Relaxed structures: Pm-3m HfIr3(111) on P63/mmc Ru(0001)

1 cell of HfIr3(111) on 4 of Ru(0001), with [01-1] along [11-20]; the film is strained by −2.8% and −2.8% in the plane and +1.2% along its normal. The learned potential PET-MAD placed the film on the substrate, for up to three pairs of terminations. DFT then relaxed up to 6 Å on each side of the interface, with the rest of the substrate held and the rest of the film rigid, and the same atoms of each slab alone.

The interface (6 Hf, 18 Ir and 24 Ru atoms), relaxed in r2SCAN+rVV10:
48
Lattice="5.3983 0 0 -2.6992 4.6751 0 0 0 38.4" pbc="T T F"
Ru 0.001 1.557 7.089
Ru 2.7 1.557 7.089
Ru -1.349 3.895 7.089
Ru 1.35 3.895 7.089
Ru 1.35 0.779 9.141
Ru 4.049 0.779 9.141
Ru 0 3.117 9.141
Ru 2.699 3.117 9.141
Ru -0.001 1.557 11.292
Ru 2.699 1.557 11.292
Ru -1.35 3.895 11.292
Ru 1.349 3.895 11.292
Ru 1.342 0.786 13.416
Ru 4.033 0.786 13.413
Ru -0.009 3.12 13.43
Ru 2.688 3.117 13.416
Ru -0.007 1.577 15.535
Ru -1.332 3.884 15.536
Ru 1.328 3.89 15.535
Ru 2.7 1.556 15.574
Ru 1.331 0.779 17.616
Ru 4.048 0.777 17.625
Ru 2.689 3.13 17.616
Ru -0.011 3.121 17.725
Ir -0.006 1.557 19.841
Ir -1.362 3.901 19.842
Ir 1.346 3.898 19.841
Hf 2.695 1.558 19.986
Ir 1.336 0.776 22.189
Ir 4.05 0.776 22.192
Hf -0.006 3.118 22.214
Ir 2.693 3.126 22.189
Ir 1.35 2.335 24.488
Ir 4.047 2.335 24.489
Ir -0.001 4.674 24.489
Hf 2.697 4.674 24.505
Ir 0.003 1.555 26.795
Hf 2.703 1.553 26.796
Ir -1.346 3.89 26.796
Ir 1.353 3.891 26.795
Ir 1.353 0.774 29.08
Ir 4.054 0.773 29.081
Hf 0.001 3.111 29.087
Ir 2.702 3.114 29.08
Ir -1.336 2.334 31.333
Ir 1.35 2.335 31.333
Hf -2.694 4.669 31.32
Ir 0.007 4.662 31.334

The strained slab of Pm-3m HfIr3(111) alone (6 Hf and 18 Ir atoms), relaxed in r2SCAN+rVV10:
24
Lattice="5.3983 0 0 -2.6992 4.6751 0 0 0 25.6" pbc="T T F"
Hf 2.685 1.56 7.018
Ir -0.018 1.588 7.111
Ir -1.368 3.9 7.121
Ir 1.31 3.888 7.11
Ir 1.349 0.79 9.339
Ir 4.024 0.788 9.334
Ir 2.685 3.103 9.338
Hf -0.014 3.119 9.37
Ir 2.691 0.003 11.644
Hf 5.39 0 11.646
Ir 1.342 2.336 11.644
Ir 4.038 2.336 11.643
Ir -0.003 1.556 13.947
Hf 2.697 1.554 13.948
Ir -1.351 3.891 13.947
Ir 1.348 3.892 13.947
Ir 1.347 0.775 16.232
Ir 4.048 0.774 16.233
Hf -0.004 3.112 16.239
Ir 2.696 3.115 16.232
Ir -1.342 2.334 18.485
Ir 1.345 2.336 18.485
Ir 0.001 4.663 18.485
Hf 2.699 4.669 18.472
